Relaxed crystal structures

LiBiO2 (P4/nmm), relaxed in HSE06+D3:
{"group": "P4/nmm", "origin": 2, "cell": {"a": 3.398, "c": 9.202}, "sites": [["Li", "2a", 0.75, 0.25, 0], ["Bi", "2c", 0.25, 0.25, 0.3136], ["O", "2c", 0.25, 0.25, 0.0957], ["O", "2c", 0.25, 0.25, 0.6845]]}

Li3Bi (Fm-3m), relaxed in HSE06+D3:
{"group": "Fm-3m", "cell": {"a": 6.419}, "sites": [["Bi", "4a", 0, 0, 0], ["Li", "4b", 0.5, 0.5, 0.5], ["Li", "8c", 0.25, 0.25, 0.25]]}

LiSrBi (Pnma), relaxed in HSE06+D3:
{"group": "Pnma", "cell": {"a": 7.954, "b": 4.81, "c": 8.337}, "sites": [["Sr", "4c", 0.0009, 0.25, 0.708], ["Li", "4c", 0.1596, 0.25, 0.077], ["Bi", "4c", 0.2788, 0.25, 0.407]]}

KLi2Bi (Fm-3m), relaxed in HSE06+D3:
{"group": "Fm-3m", "cell": {"a": 7.059}, "sites": [["Bi", "4a", 0, 0, 0], ["K", "4b", 0.5, 0.5, 0.5], ["Li", "8c", 0.25, 0.25, 0.25]]}

LiBaBi (P63/mmc), relaxed in HSE06+D3:
{"group": "P6_3/mmc", "cell": {"a": 4.898, "c": 8.915}, "sites": [["Ba", "2a", 0, 0, 0], ["Bi", "2c", "1/3", "2/3", 0.25], ["Li", "2d", "1/3", "2/3", 0.75]]}

RbLi2Bi (Pmmn), relaxed in HSE06+D3:
{"group": "Pmmn", "origin": 2, "cell": {"a": 4.749, "b": 7.165, "c": 6.568}, "sites": [["Bi", "2a", 0.25, 0.25, 0.169], ["Rb", "2b", 0.25, 0.75, 0.3873], ["Li", "4e", 0.25, 0.5544, 0.9017]]}

Li3LaBi2 (P-3m1), relaxed in HSE06+D3:
{"group": "P-3m1", "cell": {"a": 4.588, "c": 7.352}, "sites": [["La", "1a", 0, 0, 0], ["Bi", "2d", "1/3", "2/3", 0.2609], ["Li", "2d", "1/3", "2/3", 0.6428], ["Li", "1b", 0, 0, 0.5]]}

K2LiBi (P63/mmc), relaxed in HSE06+D3:
{"group": "P6_3/mmc", "cell": {"a": 5.213, "c": 11.057}, "sites": [["Bi", "2c", "1/3", "2/3", 0.25], ["Li", "2b", 0, 0, 0.25], ["K", "4f", "1/3", "2/3", 0.5848]]}

Rb2LiBi (P63/mmc), relaxed in HSE06+D3:
{"group": "P6_3/mmc", "cell": {"a": 5.319, "c": 11.794}, "sites": [["Bi", "2c", "1/3", "2/3", 0.25], ["Li", "2b", 0, 0, 0.25], ["Rb", "4f", "1/3", "2/3", 0.5848]]}

K4Li2BiSb (Pmma), relaxed in HSE06+D3:
{"group": "Pmma", "cell": {"a": 11.032, "b": 5.156, "c": 8.929}, "sites": [["Bi", "2e", 0.25, 0, 0.3334], ["Sb", "2f", 0.25, 0.5, 0.8337], ["Li", "2e", 0.25, 0, 0.996], ["Li", "2f", 0.25, 0.5, 0.5045], ["K", "4i", 0.585, 0, 0.3314], ["K", "4j", 0.5842, 0.5, 0.835]]}

Rb2LiBi (Cmcm), relaxed in r2SCAN+rVV10:
{"group": "Cmcm", "cell": {"a": 11.134, "b": 8.873, "c": 6.555}, "sites": [["Li", "4a", 0, 0, 0], ["Bi", "4c", 0, 0.2479, 0.25], ["Rb", "8g", 0.3321, 0.1351, 0.25]]}

Rb4Li2BiSb (Pmma), relaxed in HSE06+D3:
{"group": "Pmma", "cell": {"a": 11.741, "b": 5.273, "c": 9.117}, "sites": [["Bi", "2e", 0.25, 0, 0.3335], ["Sb", "2f", 0.25, 0.5, 0.8333], ["Li", "2e", 0.25, 0, 0.9956], ["Li", "2f", 0.25, 0.5, 0.5055], ["Rb", "4i", 0.5851, 0, 0.3314], ["Rb", "4j", 0.5846, 0.5, 0.8347]]}

K4Li2BiSb (Amm2), relaxed in HSE06+D3:
{"group": "Amm2", "cell": {"a": 6.13, "b": 10.305, "c": 8.425}, "sites": [["Bi", "2a", 0, 0, 0.26], ["Sb", "2b", 0.5, 0, 0.7485], ["Li", "4c", 0.2532, 0, 0.0019], ["K", "4d", 0, 0.3318, 0.1428], ["K", "4e", 0.5, 0.3283, 0.8738]]}

K4Li2BiSb (Pmma), relaxed in HSE06+D3:
{"group": "Pmma", "cell": {"a": 6.137, "b": 10.304, "c": 8.416}, "sites": [["Li", "2a", 0, 0, 0], ["Li", "2d", 0, 0.5, 0.5], ["Bi", "2e", 0.25, 0, 0.2584], ["Sb", "2f", 0.25, 0.5, 0.7532], ["K", "4k", 0.25, 0.3324, 0.1329], ["K", "4k", 0.25, 0.828, 0.6367]]}
